Relaxed structures: amorphous SiO2/HfO2 with an oxide layer of 50% Ba and 50% Sn

Each slab has the added oxide between SiO2 below and HfO2 above. Learned potentials melted, quenched and relaxed it. DFT then relaxed only its middle, for up to 12 steps.

A slab (Ba4Hf24O108Si24Sn4), relaxed in r2SCAN:
164
Lattice="10.5 0 0 0 10.5 0 0 0 30" pbc="T T F"
O 3.771 7.743 5.493
O 9.585 5.311 5.596
O 9.465 2.635 5.719
O 9.933 0.17 5.771
O 1.26 6.575 5.77
O 5.697 9.625 5.774
O 1.648 9.165 5.871
O 7.476 1.032 6.134
O 9.752 8.157 6.149
Si 2.315 7.725 6.189
Si 10.224 6.617 6.335
O 6.062 6.858 6.264
Si 5.131 8.196 6.28
Si 9.016 1.282 6.487
O 4.958 1.707 6.47
Si 9.757 3.975 6.525
Si 0.182 9.459 6.487
Si 6.038 0.501 6.596
O 5.662 4.224 6.838
O 0.708 3.971 7.242
Si 4.71 3.021 7.408
O 3.136 3.356 7.436
Si 5.891 5.716 7.438
O 8.655 4.036 7.713
O 2.402 7.455 7.799
O 9.818 6.382 7.906
O 4.741 8.423 7.851
O 9.345 1.273 8.108
O 0.458 9.829 8.063
O 6.136 0.165 8.156
Si 1.774 3.389 8.307
O 4.539 5.926 8.33
O 7.151 5.95 8.427
Si 8.667 5.42 8.547
Si 3.788 7.325 8.606
O 1.317 1.88 8.738
Si 0.189 0.711 8.896
O 5.104 2.772 8.953
O 1.918 4.424 9.516
Si 6.044 10.359 9.745
O 9.23 5.135 9.999
O 3.615 7.452 10.169
O 7.221 9.289 10.16
O 4.613 9.866 10.319
Si 5.795 2.761 10.444
O 10.349 0.641 10.483
O 6.327 1.229 10.574
O 7.017 3.76 10.739
Si 1.499 4.833 11.028
Si 3.508 8.82 11.029
O 2.118 9.525 11.038
Sn 8.953 3.713 11.273
O 0.71 6.239 11.254
O 8.778 7.475 11.44
O 4.603 3.068 11.532
O 0.55 3.597 11.549
Si 7.84 8.791 11.569
Ba 2.557 1.319 11.685
O 2.881 5.024 11.831
Si 9.678 0.692 11.988
O 8.784 2.015 12.175
Si 9.91 6.555 12.151
O 8.76 9.913 12.252
O 4.065 8.411 12.5
O 6.658 8.401 12.598
Si 3.88 4.059 12.699
O 9.161 5.154 12.685
O 0.34 0.72 13.109
Si 5.303 8.754 13.461
O 2.869 3.199 13.618
O 4.953 4.772 13.613
O 10.435 7.129 13.571
Ba 7.01 5.995 13.961
O 5.237 10.271 13.989
O 2.573 0.408 14.262
Si 1.007 0.513 14.619
Ba 0.503 4.305 14.657
O 5.349 7.732 14.713
Sn 10.058 8.01 15.286
O 8.146 8.374 15.331
O 0.535 9.643 15.309
O 0.609 1.819 15.507
Sn 4.011 10.328 15.58
Ba 4.01 3.569 15.971
O 3.349 8.615 16.186
O 9.145 3.609 16.396
O 6.21 5.655 16.441
O 10.259 6.535 16.53
O 8.802 0.505 16.592
Hf 4.585 7.119 16.563
O 5.803 10.408 16.739
O 3.312 1.161 16.817
O 6.26 2.719 16.754
Hf 7.627 9.569 16.892
O 3.119 5.912 17.007
Sn 10.014 1.914 17.269
Hf 7.387 4.239 17.278
O 0.798 0.374 18.054
O 8.357 8.137 18.175
Hf 6.09 1.382 18.317
O 1.152 2.826 18.31
O 8.093 2.389 18.533
O 4.356 2.66 18.545
O 4.456 7.706 18.481
Hf 9.758 6.707 18.607
O 0.934 8.144 18.627
Hf 2.745 1.234 18.723
O 8.679 5.032 18.806
Hf 2.542 6.677 18.906
O 7.252 10.313 18.894
O 6.286 4.514 19.168
O 0.828 5.576 19.228
Si 0.792 9.691 19.222
O 4.593 0.264 19.272
O 2.284 10.051 19.807
O 3.124 4.997 19.865
O 9.938 9.97 20.036
Hf 8.03 3.59 20.122
Hf 1.198 3.798 20.082
Hf 4.675 3.781 20.1
Hf 4.494 8.941 20.112
Hf 8.179 8.984 20.123
O 2.75 2.477 20.531
O 9.422 7.385 20.488
O 6.318 2.411 20.571
O 9.899 2.934 20.564
O 3 7.641 20.595
O 6.294 8.135 20.588
O 1.058 3.719 22.232
O 4.564 3.718 22.226
O 8.062 3.719 22.229
O 1.063 8.969 22.242
O 4.565 8.97 22.242
O 8.067 8.973 22.243
O 1.062 1.192 22.429
O 4.563 1.19 22.428
O 8.063 1.191 22.436
O 1.065 6.444 22.43
O 4.564 6.444 22.425
O 8.063 6.446 22.43
Hf 2.813 2.308 22.712
Hf 6.313 2.306 22.714
Hf 9.812 2.309 22.718
Hf 2.814 7.561 22.723
Hf 6.314 7.561 22.722
Hf 9.814 7.562 22.724
Hf 1.063 4.972 23.816
Hf 4.563 4.971 23.81
Hf 8.061 4.97 23.814
Hf 1.063 10.226 23.825
Hf 4.562 10.225 23.825
Hf 8.063 10.223 23.829
O 2.813 0.875 24.246
O 6.31 0.872 24.25
O 2.814 3.679 24.181
O 6.312 3.677 24.183
O 9.809 3.679 24.189
O 2.815 6.119 24.244
O 6.311 6.118 24.243
O 9.813 6.119 24.244
O 2.813 8.931 24.196
O 6.314 8.929 24.198
O 9.816 8.931 24.199
O 9.814 0.874 24.25

A slab (Ba4Hf24O108Si24Sn4), relaxed in r2SCAN:
164
Lattice="10.5 0 0 0 10.5 0 0 0 30" pbc="T T F"
O 0.125 0.099 5.469
O 0.422 7.996 5.526
O 2.744 9.601 5.676
O 8.546 9.056 5.772
O 8.246 1.367 5.893
Si 1.164 9.407 5.934
O 8.871 6.288 6.036
O 7.656 3.997 6.077
Si 9.131 0.048 6.176
Si 9.46 7.758 6.256
O 4.395 0.877 6.625
O 6.388 6.367 6.613
O 4.925 8.612 6.691
Si 7.702 5.45 6.812
Si 7.792 2.586 6.883
Si 3.871 9.848 6.861
O 3.899 6.18 7.333
O 3.931 3.467 7.437
Si 5.206 7.167 7.373
O 6.352 2.299 7.536
O 1.158 9.436 7.546
Si 4.771 2.083 7.669
O 9.299 10.493 7.805
O 9.624 7.905 7.892
O 8.867 2.793 8.094
Si 3.706 4.853 8.269
O 7.91 5.144 8.418
Si 10.282 9.322 8.352
O 3.472 9.816 8.448
O 5.641 7.363 8.938
O 2.251 5.004 8.967
O 4.45 1.598 9.182
Si 8.786 3.986 9.205
O 4.792 4.97 9.434
O 10.191 4.719 9.543
Si 4.046 0.096 9.739
O 0.058 9.42 9.926
Si 1.183 4.844 10.148
O 7.997 9.502 10.245
Si 5.586 6.385 10.329
O 5.436 9.999 10.265
O 8.374 3.193 10.562
O 3.016 0.325 10.939
O 1.551 3.484 10.975
O 6.574 5.241 10.957
Si 6.612 9.237 11.044
Si 9.405 9.695 11.028
O 6.419 7.672 11.241
O 1.168 6.017 11.289
O 9.479 0.775 11.423
O 4.257 6.52 11.365
Ba 4.976 3.404 11.466
Si 8.834 2.197 11.765
O 9.499 8.626 12.219
O 7.41 2.032 12.544
Si 1.132 3.113 12.516
Ba 8.203 6.136 12.52
O 6.852 9.938 12.504
O 9.986 2.96 12.632
Si 4.178 7.27 12.83
O 4.068 8.872 12.768
Sn 3.186 0.173 12.893
Si 1.401 6.049 12.918
O 2.074 1.946 12.988
Si 6.613 0.8 13.305
O 5.038 1.204 13.277
O 1.33 4.481 13.424
O 2.772 6.672 13.417
O 0.177 6.838 13.614
O 0.74 9.603 13.617
O 5.363 6.725 13.827
Si 10.085 8.406 13.84
O 8.495 8.106 14.388
O 7.623 4.923 14.74
O 2.903 0.233 14.798
O 7.228 0.75 14.803
Sn 6.091 5.833 15.443
Sn 1.081 10.234 15.502
O 9.924 0.976 15.603
O 10.473 8.539 15.653
Si 8.347 0.903 16.035
O 4.675 4.542 15.983
Ba 9.98 4.108 16.076
Ba 4.594 1.305 16.329
Sn 8.645 7.995 16.396
O 7.946 2.264 16.808
O 2.652 3.11 16.927
O 2.47 5.885 16.927
O 6.715 7.091 16.877
O 8.029 9.966 16.852
Si 3.38 4.568 16.971
O 9.16 6.226 17.103
O 2.196 9.986 17.052
O 6.491 4.434 18.55
O 6.334 1.045 18.624
O 3.82 4.556 18.598
O 9.005 4.281 18.68
Hf 7.796 6.013 18.671
O 0.962 8.027 18.672
O 8.546 8.14 18.67
O 1.12 1.116 18.806
O 3.645 1.063 18.757
O 1.202 4.501 18.819
O 3.537 8.049 18.764
O 8.919 1.031 18.874
Hf 2.183 6.403 18.933
Hf 7.611 2.718 18.951
Hf 2.206 9.768 18.985
Hf 7.671 9.974 19.008
Hf 2.278 2.736 19.078
O 6.067 6.472 19.939
O 6.024 9.574 20.111
Hf 4.958 1.016 20.221
Hf 5.081 4.576 20.175
Hf 10.109 8.012 20.216
Hf 10.27 1.065 20.338
Hf 10.262 4.503 20.289
Hf 4.779 7.985 20.295
O 6.094 2.79 20.418
O 8.76 6.217 20.538
O 0.78 6.326 20.499
O 0.756 9.738 20.485
O 0.865 2.792 20.634
O 3.591 2.841 20.662
O 8.791 2.778 20.725
O 3.545 6.21 20.66
O 3.544 9.815 20.715
O 8.744 9.755 20.729
O 4.68 1.022 22.359
O 9.932 1.024 22.371
O 4.68 4.529 22.364
O 9.931 4.526 22.372
O 4.679 8.022 22.361
O 9.933 8.021 22.371
O 2.153 1.022 22.557
O 7.405 1.024 22.561
O 2.151 4.526 22.552
O 7.406 4.524 22.561
O 2.15 8.02 22.558
O 7.404 8.024 22.564
Hf 3.269 2.775 22.839
Hf 3.271 6.274 22.844
Hf 3.268 9.772 22.841
Hf 8.522 2.773 22.852
Hf 8.522 6.276 22.855
Hf 8.52 9.774 22.853
Hf 5.93 1.022 23.946
Hf 5.934 4.524 23.949
Hf 5.93 8.023 23.95
Hf 0.687 1.022 23.952
Hf 0.688 4.523 23.953
Hf 0.685 8.021 23.956
O 4.637 2.775 24.313
O 9.892 2.774 24.326
O 4.636 6.282 24.323
O 9.889 6.279 24.332
O 4.637 9.775 24.314
O 9.893 9.775 24.325
O 1.835 2.776 24.369
O 7.079 2.773 24.373
O 1.834 6.269 24.375
O 7.078 6.272 24.377
O 1.835 9.77 24.374
O 7.079 9.774 24.377

A slab (Ba4Hf24O108Si24Sn4), relaxed in r2SCAN:
164
Lattice="10.5 0 0 0 10.5 0 0 0 29" pbc="T T F"
O 7.008 1.477 5.053
O 7.602 4.289 5.086
O 7.91 9.407 5.138
O 3.692 1.853 5.253
O 8.846 6.849 5.311
O 3.615 4.779 5.354
O 2.352 7.379 5.429
O 5.194 10.15 5.457
O 0.074 8.82 5.661
Si 6.789 10.482 5.697
Si 7.038 2.917 5.823
O 2.514 9.981 5.755
Si 9.007 8.393 5.864
Si 3.836 0.393 6.007
Si 3.943 3.288 6.008
Si 7.943 5.652 5.958
Si 1.629 8.667 6.149
Si 2.973 6.073 6.176
O 6.534 6.389 6.27
O 5.534 3.272 6.363
O 1.665 5.462 6.927
O 8.116 2.613 6.989
O 2.869 3.189 7.237
O 4.109 6.675 7.182
O 8.678 5.124 7.322
O 6.96 10.434 7.318
O 0.127 3.354 7.541
O 8.649 8.45 7.462
O 3.984 0.674 7.612
Si 5.672 6.67 7.602
Si 1.584 4.051 7.705
Si 9.042 3.619 7.837
O 1.655 8.47 7.776
Si 7.398 9.168 8.238
O 6.181 8.06 8.297
O 5.913 5.393 8.57
Sn 5.716 3.52 9.131
Si 3.548 0.571 9.185
O 1.717 4.254 9.316
O 8.721 3.522 9.402
Si 1.845 8.48 9.387
O 2.695 1.864 9.578
O 7.821 9.842 9.618
O 2.575 9.887 9.614
O 0.346 8.438 9.979
O 4.882 0.401 10.116
O 2.83 7.404 10.166
Si 2.658 3.332 10.261
O 4.156 3.891 10.275
Si 8.246 3.318 10.943
O 6.743 4.077 10.992
Si 8.011 0.061 11.059
O 8.11 1.694 11.069
O 4.922 6.17 11.445
Si 10.079 8.462 11.42
Si 3.796 7.339 11.504
O 9.035 7.252 11.581
O 9.368 9.926 11.65
Si 5.115 10.3 11.633
O 2.18 3.196 11.791
O 4.464 8.811 11.751
O 6.712 10.134 11.922
O 9.15 4.07 12.005
Si 5.814 4.975 12.144
O 0.771 8.389 12.512
O 4.632 0.865 12.732
O 2.926 6.993 12.845
O 5.029 3.835 12.973
O 6.907 5.772 13.04
Sn 3.5 2.474 13.139
O 0.512 5.778 13.13
Sn 8.948 5.903 13.065
Si 1.382 7.118 13.321
O 2.164 1.246 13.931
Ba 0.373 3.102 13.879
O 8.097 2.173 14.326
O 2.975 3.718 14.641
O 9.045 7.369 14.569
O 8.9 4.689 14.734
O 1.264 7.599 14.883
Si 7.948 3.501 15.242
O 6.472 4.072 15.509
Ba 6.37 7.023 15.568
Si 10.274 7.488 15.639
Ba 2.321 10.095 15.744
Ba 6.592 0.54 15.801
Sn 4.489 3.889 15.866
O 4.549 2.019 16.424
O 10.161 8.899 16.445
O 4.851 9.167 16.365
O 8.632 2.689 16.524
O 4.415 5.714 16.466
O 10.382 6.255 16.664
O 8.326 0.394 18.141
O 0.383 0.548 18.1
O 3.149 0.321 18.215
O 0.352 3.825 18.181
O 3.141 3.872 18.209
O 5.602 3.886 18.246
O 5.83 7.309 18.156
O 5.696 0.445 18.251
O 8.339 4.017 18.262
O 3.231 7.461 18.264
O 8.621 7.454 18.28
Hf 4.604 9.109 18.341
Hf 9.704 5.568 18.391
Hf 9.619 9.334 18.357
Hf 9.69 2.184 18.517
Hf 4.495 5.69 18.532
Hf 4.475 2.105 18.551
O 0.739 8.981 19.511
O 0.756 5.867 19.617
Hf 1.817 0.399 19.702
Hf 1.8 3.901 19.674
Hf 7.165 7.391 19.749
Hf 7.057 0.391 19.786
Hf 6.979 3.914 19.79
Hf 2.033 7.455 19.83
O 6 9.107 19.91
O 0.68 2.151 19.986
O 5.959 5.675 20.031
O 5.926 2.148 20.053
O 3.174 2.122 20.171
O 8.475 2.145 20.16
O 3.219 5.641 20.208
O 8.509 5.643 20.191
O 3.216 9.197 20.242
O 8.521 9.228 20.196
O 2.08 0.418 21.878
O 7.329 0.401 21.878
O 2.08 3.912 21.871
O 7.329 3.902 21.872
O 2.079 7.42 21.875
O 7.329 7.405 21.876
O 4.609 0.409 22.071
O 9.859 0.411 22.074
O 4.609 3.909 22.067
O 9.859 3.909 22.073
O 4.609 7.412 22.069
O 9.857 7.414 22.075
Hf 3.493 2.16 22.357
Hf 8.745 2.159 22.359
Hf 3.497 5.661 22.353
Hf 8.747 5.658 22.358
Hf 3.492 9.162 22.36
Hf 8.743 9.161 22.362
Hf 0.829 0.414 23.465
Hf 6.078 0.404 23.462
Hf 0.834 3.912 23.46
Hf 6.082 3.904 23.457
Hf 0.831 7.415 23.462
Hf 6.08 7.405 23.46
O 2.127 2.167 23.833
O 7.374 2.153 23.83
O 7.379 5.649 23.831
O 2.13 5.664 23.826
O 7.374 9.15 23.836
O 2.125 9.166 23.835
O 4.933 2.158 23.884
O 10.184 2.164 23.89
O 4.936 5.658 23.881
O 10.189 5.663 23.884
O 4.932 9.157 23.888
O 10.182 9.166 23.891

A slab (Ba4Hf24O108Si24Sn4), relaxed in r2SCAN:
164
Lattice="10.5 0 0 0 10.5 0 0 0 30" pbc="T T F"
O 9.705 2.914 5.538
O 0.666 5.363 5.457
O 2.442 7.147 5.826
O 4.953 0.424 5.897
O 10.183 0.298 5.965
O 7.594 1.298 5.976
O 0.193 8.203 6.063
O 2.316 9.972 6.063
Si 9.18 1.547 6.315
Si 10.303 4.247 6.272
O 4.221 5.457 6.305
Si 0.956 6.766 6.28
O 5.508 2.968 6.432
O 4.506 8.368 6.525
Si 0.749 9.684 6.529
Si 6.073 1.426 6.579
O 6.653 5.391 6.57
Si 3.874 9.891 6.6
O 9.153 5.271 6.731
Si 3.725 6.947 6.762
Si 5.353 4.503 6.949
O 0.578 3.699 7.593
Si 7.882 5.614 7.575
O 9.308 1.839 7.913
O 0.909 6.389 7.879
O 6.154 0.969 8.145
O 7.91 7.113 8.226
O 0.769 9.697 8.162
O 3.804 10.355 8.164
O 3.369 6.848 8.358
O 5.13 4.514 8.57
Si 10.492 2.656 8.689
O 7.689 4.542 8.796
Si 4.909 0.551 9.114
O 1.204 1.643 9.067
Si 2.011 6.292 9.065
Si 0.814 0.102 9.507
Si 6.32 4.887 9.621
O 2.022 4.861 9.86
Si 7.75 7.42 9.865
O 7.863 9.054 9.945
O 4.771 1.85 10.064
O 10.261 3.426 10.103
O 6.393 6.438 10.121
O 5.289 9.842 10.102
O 1.478 7.342 10.21
O 9.859 0.214 10.254
O 7.467 1.341 10.307
O 1.856 9.931 10.543
Si 8.312 10.447 10.678
Si 6.18 2.227 10.805
O 6.261 3.838 10.818
Si 1.014 4.146 10.942
O 8.864 6.808 10.878
O 3.672 8.045 11.208
Si 2.096 8.452 11.211
Si 4.911 9.034 11.447
O 1.755 3.045 11.883
O 0.232 5.195 11.881
O 6.252 8.322 11.989
Si 9.291 5.925 12.209
O 8.204 10.457 12.31
O 6.149 1.924 12.367
O 8.214 4.848 12.679
O 1.569 8.478 12.735
O 4.604 10.048 12.686
Ba 9.293 2.529 13.162
Sn 6.521 9.996 13.336
Si 2.153 2.552 13.454
O 9.56 6.908 13.483
O 3.763 2.175 13.57
Ba 5.996 6.259 13.669
O 1.144 1.33 13.834
Si 5.386 2.315 13.755
O 1.873 3.867 14.345
O 5.822 3.659 14.457
O 6.077 1.046 14.588
Sn 2.047 8.482 14.639
O 7.1 8.67 14.564
Si 9.863 6.603 15.068
O 3.652 7.475 15.051
O 10.101 5.04 15.421
O 0.647 7.466 15.499
O 9.932 2.482 15.816
O 8.566 6.947 15.978
O 2.011 9.93 16.003
Sn 0.5 0.821 16.096
Hf 1.118 3.875 16.202
Ba 7.662 4.304 16.323
O 5.804 6.161 16.301
O 2.02 2.116 16.403
Hf 7.775 8.746 16.435
Ba 4.33 1.245 16.484
O 9.361 10.011 16.514
Hf 4.07 6.641 16.871
O 2.677 5.112 16.963
O 5.933 9.482 16.974
O 0.615 0.636 18.235
O 3.474 8.137 18.174
O 0.984 3.59 18.451
O 0.557 8.528 18.548
O 7.862 8.616 18.488
O 7.641 0.63 18.572
O 4.118 2.909 18.634
O 7.724 3.649 18.704
O 4.121 0.117 18.752
Hf 2.223 9.739 18.769
O 4.497 5.803 18.925
Hf 6.111 9.766 18.933
Hf 9.413 9.932 18.893
Hf 2.837 4.455 18.954
O 9.363 6.132 19.697
Hf 0.662 2.175 19.944
O 2.13 6.12 20.008
Hf 7.599 2.021 20.064
Hf 0.38 7.282 20.119
Sn 3.89 7.317 20.101
O 2.167 0.809 20.172
O 9.476 1.063 20.188
Hf 4.04 1.691 20.167
Hf 7.902 4.926 20.178
O 5.91 0.884 20.359
O 5.558 8.442 20.387
O 2.387 8.683 20.543
O 2.432 3.296 20.621
O 9.608 8.832 20.608
O 9.267 3.549 20.663
O 6.218 3.614 20.683
O 0.641 2.159 22.246
O 4.144 2.157 22.241
O 7.642 2.161 22.241
O 0.649 7.41 22.228
O 4.144 7.408 22.239
O 7.643 7.41 22.232
O 0.649 4.685 22.43
O 4.146 4.684 22.431
O 7.647 4.688 22.429
O 0.647 9.939 22.425
O 4.148 9.936 22.438
O 7.645 9.938 22.432
Hf 2.397 3.569 22.725
Hf 5.897 3.571 22.72
Hf 9.395 3.573 22.726
Hf 2.396 8.822 22.717
Hf 5.897 8.822 22.722
Hf 9.396 8.825 22.711
Hf 0.645 0.904 23.826
Hf 4.147 0.907 23.827
Hf 7.646 0.909 23.825
Hf 0.649 6.161 23.814
Hf 4.148 6.155 23.822
Hf 7.648 6.16 23.817
O 2.396 2.201 24.201
O 5.894 2.202 24.196
O 9.39 2.205 24.203
O 2.399 5.011 24.247
O 5.897 5.009 24.245
O 9.398 5.016 24.244
O 2.391 7.453 24.192
O 5.9 7.45 24.194
O 9.398 7.456 24.182
O 2.393 10.259 24.245
O 9.399 10.261 24.242
O 5.899 10.259 24.253

A slab (Ba4Hf24O108Si24Sn4), relaxed in r2SCAN:
164
Lattice="10.5 0 0 0 10.5 0 0 0 30" pbc="T T F"
O 6.724 8.22 5.341
O 9.567 7.525 5.362
O 1.742 6.793 5.818
O 4.538 7.1 5.862
Si 8.147 7.855 6.13
Si 0.199 6.823 6.34
Si 5.357 8.448 6.279
O 7.968 3.675 6.511
O 10.166 5.298 6.59
Si 3.17 6.574 6.59
O 4.016 9.436 6.621
O 6.979 1.038 6.803
O 5.403 3.307 6.791
O 3.407 5.007 6.842
O 8.493 9.266 6.912
O 7.877 6.436 6.975
Si 6.842 2.643 7.139
Si 8.683 5.002 7.196
O 6.141 8.973 7.636
Si 7.304 10.127 7.624
O 0.11 7.643 7.742
Si 4.506 4.257 7.757
O 3.148 7.397 7.995
Si 3.329 9.028 8.069
O 1.824 9.548 8.319
O 6.963 2.756 8.748
O 5.345 5.358 8.671
O 3.683 3.305 8.768
O 8.854 4.557 8.77
Si 0.592 8.653 8.906
O 7.638 0.006 9.15
O 9.391 1.949 9.396
O 4.172 9.455 9.385
O 10.077 9.801 9.389
Si 8.32 3.229 9.617
O 2.018 5.087 9.811
Si 9.069 0.431 9.88
O 1.097 7.661 10.087
Si 3.074 3.919 10.158
Si 5.161 5.893 10.202
O 4.061 7.062 10.442
Si 1.274 6.208 10.787
Si 4.105 8.644 10.798
O 4.436 4.581 10.931
O 6.513 6.499 10.88
O 2.614 2.653 11.02
O 7.819 3.266 11.12
Ba 5.495 1.587 11.219
O 10.357 5.649 11.345
O 5.564 8.921 11.433
O 9.017 0.357 11.488
O 2.918 9.164 11.716
Si 6.6 7.771 11.947
O 2.145 6.176 12.188
O 7.971 8.569 12.195
Si 2.236 2.354 12.638
O 1.786 0.79 12.729
Si 8.161 10.131 12.718
O 6.882 0.569 12.884
O 0.933 3.296 12.922
Sn 0.576 5.298 13.203
Si 2.543 9.88 13.166
O 6.066 7.137 13.327
O 3.612 2.672 13.396
Ba 8.913 2.572 13.497
Ba 4.181 5.135 13.815
O 1.451 8.889 13.939
O 3.838 10.119 14.02
O 9.34 5.261 14.1
O 9.05 10.3 14.067
O 1.846 5.368 14.728
Si 6.309 7.3 14.956
O 7.283 8.47 15.334
O 6.838 5.827 15.388
O 4.785 7.382 15.495
Si 1.155 9.002 15.532
O 1.045 2.607 15.83
O 1.437 0.067 15.891
Ba 4.347 1.027 15.945
Sn 8.679 5.452 16.009
Sn 8.425 9.957 15.989
O 8.608 3.51 16.099
O 10.142 8.637 16.057
O 6.987 0.852 16.277
Sn 1.462 4.455 16.415
O 3.515 4.197 16.513
O 2.075 8.028 16.462
O 9.549 1.075 16.659
Si 0.66 1.281 16.678
O 0.026 5.937 16.677
O 5.869 3.332 17.11
Hf 3.861 7.668 17.201
Hf 7.67 2.376 17.391
Si 4.695 4.311 17.619
O 4.58 9.346 17.709
O 4.843 5.948 17.903
O 8.342 6.34 17.864
O 8.494 9.205 17.905
Hf 10.03 7.633 18
O 1.237 1.194 18.174
O 1.339 4.004 18.273
O 7.974 3.861 18.97
O 8.002 1.189 19.116
O 0.714 8.965 19.068
O 4.577 0.964 19.175
O 4.412 4 19.199
O 0.682 6.41 19.321
O 3.254 7.682 19.408
Hf 4.599 9.505 19.732
O 5.722 7.745 19.778
Hf 8.157 9.674 19.829
Hf 8.078 5.9 19.859
O 8.912 7.75 19.935
Hf 1.083 0.939 20.1
Hf 1.054 4.222 20.105
Hf 4.615 6.097 20.067
O 10.313 2.521 20.297
Hf 4.46 2.37 20.442
Hf 1.498 7.805 20.383
O 2.384 2.535 20.51
Hf 8.21 2.617 20.502
O 9.619 4.931 20.748
O 6.348 5.325 20.714
O 2.703 10.005 20.705
O 6.353 10.073 20.697
O 9.808 10.394 20.744
O 2.738 5.352 20.764
O 6.31 2.683 20.982
O 1.034 1.191 22.348
O 4.545 1.192 22.345
O 8.038 1.198 22.345
O 1.042 6.441 22.34
O 4.537 6.443 22.343
O 8.037 6.446 22.34
O 1.039 3.911 22.536
O 4.538 3.914 22.532
O 8.038 3.918 22.54
O 1.036 9.164 22.537
O 4.538 9.165 22.542
O 8.037 9.169 22.536
Hf 2.788 5.029 22.823
Hf 6.287 5.032 22.823
Hf 9.79 5.03 22.823
Hf 2.787 10.278 22.828
Hf 6.288 10.284 22.83
Hf 9.787 10.284 22.829
Hf 1.037 2.444 23.931
Hf 4.539 2.446 23.927
Hf 8.038 2.446 23.931
Hf 1.037 7.691 23.926
Hf 4.537 7.693 23.929
Hf 8.037 7.696 23.925
O 2.79 1.149 24.297
O 6.292 1.151 24.305
O 9.785 1.15 24.306
O 2.788 6.397 24.298
O 6.287 6.4 24.297
O 9.79 6.399 24.294
O 2.789 3.591 24.353
O 6.285 3.594 24.352
O 9.789 3.593 24.354
O 2.784 8.839 24.356
O 6.288 8.842 24.355
O 9.786 8.841 24.353

A slab (Ba4Hf24O108Si24Sn4), relaxed in r2SCAN:
164
Lattice="10.5 0 0 0 10.5 0 0 0 30" pbc="T T F"
O 8.241 4.316 5.394
O 5.349 4.508 5.526
O 0.232 5.026 5.513
O 10.277 2.437 5.915
O 2.716 5.594 5.927
O 0.695 7.567 5.983
Si 9.689 3.949 6.099
Si 6.854 4.629 6.208
O 0.072 10.287 6.162
Si 1.188 6.043 6.33
O 2.595 9.152 6.342
O 8.18 1.117 6.355
Si 3.985 4.705 6.452
O 5.634 1.477 6.575
Si 0.996 9.025 6.65
Si 9.772 1.103 6.713
O 3.477 3.138 6.69
O 6.851 6.189 6.718
O 5.046 8.304 7.155
Si 7.044 1.832 7.27
Si 4.295 1.884 7.387
O 6.988 3.467 7.36
Si 3.743 9.258 7.491
O 3.729 0.395 7.705
O 9.613 4.097 7.726
O 4.532 5.652 7.702
Si 5.669 6.847 7.657
O 0.929 5.877 7.941
O 0.747 9.041 8.26
O 9.845 1.242 8.365
O 7.288 1.22 8.766
O 4.702 2.615 8.772
Si 10.188 5.199 8.765
O 3.22 8.6 8.884
O 8.946 6.193 9.049
O 6.398 7.083 9.082
Si 8.709 1.282 9.542
Si 1.727 8.95 9.532
Si 7.715 6.691 9.943
O 0.338 4.749 10.176
O 1.99 10.358 10.26
Si 4.754 2.459 10.39
O 8.929 2.58 10.512
O 0.799 8.007 10.493
O 8.79 0.046 10.579
O 8.417 7.941 10.704
O 5.695 1.261 10.883
O 7.288 5.459 10.923
O 5.09 3.946 10.999
O 3.307 2.097 11.066
O 0.844 1.969 11.237
Si 2.119 1.02 11.348
Si 9.92 7.913 11.374
Si 5.889 5.181 11.669
Si 9.919 2.446 11.807
Si 0.366 5.146 11.755
O 5.151 6.658 11.882
O 9.962 6.447 12.046
Si 8.844 10.366 12.206
O 1.88 5.506 12.27
O 10.199 3.871 12.535
O 9.879 9.129 12.453
Sn 5.792 0.585 12.736
O 2.288 0.384 12.83
O 9.469 1.25 12.812
O 4.538 9.534 12.782
O 2.292 8.188 12.888
O 7.458 9.974 12.934
O 6.947 2.252 13.146
O 5.898 4.968 13.316
Si 3.06 9.542 13.445
Si 2.151 6.674 13.451
Si 5.203 6.521 13.552
Ba 3.534 3.5 13.938
O 3.644 6.266 14.029
O 4.859 1.247 14.427
O 0.9 6.476 14.418
O 6.093 7.291 14.599
O 3.013 9.513 15.049
Sn 6.526 2.255 15.056
Ba 7.684 9.065 15.728
O 5.512 3.748 15.772
O 2.066 4.387 15.901
O 7.265 0.931 16.234
Ba 7.251 5.495 16.274
O 1.68 0.969 16.365
Sn 0.715 5.998 16.356
O 9.563 7.297 16.665
Sn 1.87 9.442 16.703
O 10.13 4.171 16.801
O 1.951 7.503 16.761
Hf 1.393 2.833 16.914
Ba 4.762 0.749 17.541
O 5.873 8.896 18.158
O 0.471 9.632 18.227
O 2.867 2.898 18.311
O 5.664 5.935 18.434
O 3.11 9.324 18.364
O 5.714 2.85 18.452
O 0.436 5.906 18.498
O 8.476 9.463 18.528
O 0.368 2.35 18.575
O 8.384 5.865 18.619
O 8.43 2.423 18.695
O 3.177 5.953 18.703
Hf 9.638 7.67 18.731
Hf 9.639 4.172 18.939
Hf 4.446 7.647 18.887
Hf 9.572 0.69 19.005
Hf 4.446 4.282 18.972
O 5.954 0.626 19.915
Hf 6.939 9.401 19.972
Hf 1.833 2.402 20.142
Hf 6.889 2.432 20.052
Hf 6.992 5.946 20.132
Hf 1.746 5.995 20.094
O 0.629 7.8 20.128
Hf 1.849 9.533 20.065
O 0.622 4.193 20.308
O 0.543 0.638 20.358
O 5.78 7.678 20.4
O 8.367 7.674 20.45
O 3.045 0.749 20.495
O 5.796 4.281 20.482
O 3.128 7.796 20.528
O 8.367 0.627 20.574
O 3.133 4.119 20.572
O 8.339 4.222 20.558
O 1.957 2.458 22.208
O 7.206 2.452 22.209
O 1.956 5.953 22.208
O 7.205 5.956 22.208
O 1.955 9.452 22.207
O 7.205 9.455 22.209
O 4.484 2.454 22.406
O 9.736 2.453 22.404
O 9.734 5.949 22.405
O 4.484 5.955 22.403
O 4.485 9.454 22.405
O 9.732 9.452 22.405
Hf 3.373 0.703 22.689
Hf 8.621 0.704 22.691
Hf 3.371 4.204 22.691
Hf 8.621 4.201 22.691
Hf 3.371 7.705 22.69
Hf 8.62 7.701 22.69
Hf 0.709 2.453 23.794
Hf 5.958 2.453 23.795
Hf 0.708 5.95 23.794
Hf 5.957 5.954 23.793
Hf 0.707 9.451 23.792
Hf 5.959 9.453 23.796
O 2.005 0.705 24.16
O 4.813 0.703 24.22
O 7.255 0.706 24.166
O 10.063 0.703 24.217
O 2.004 4.206 24.167
O 4.811 4.205 24.218
O 7.252 4.204 24.163
O 10.062 4.201 24.221
O 2.005 7.703 24.165
O 4.814 7.706 24.217
O 7.256 7.704 24.167
O 10.064 7.701 24.215
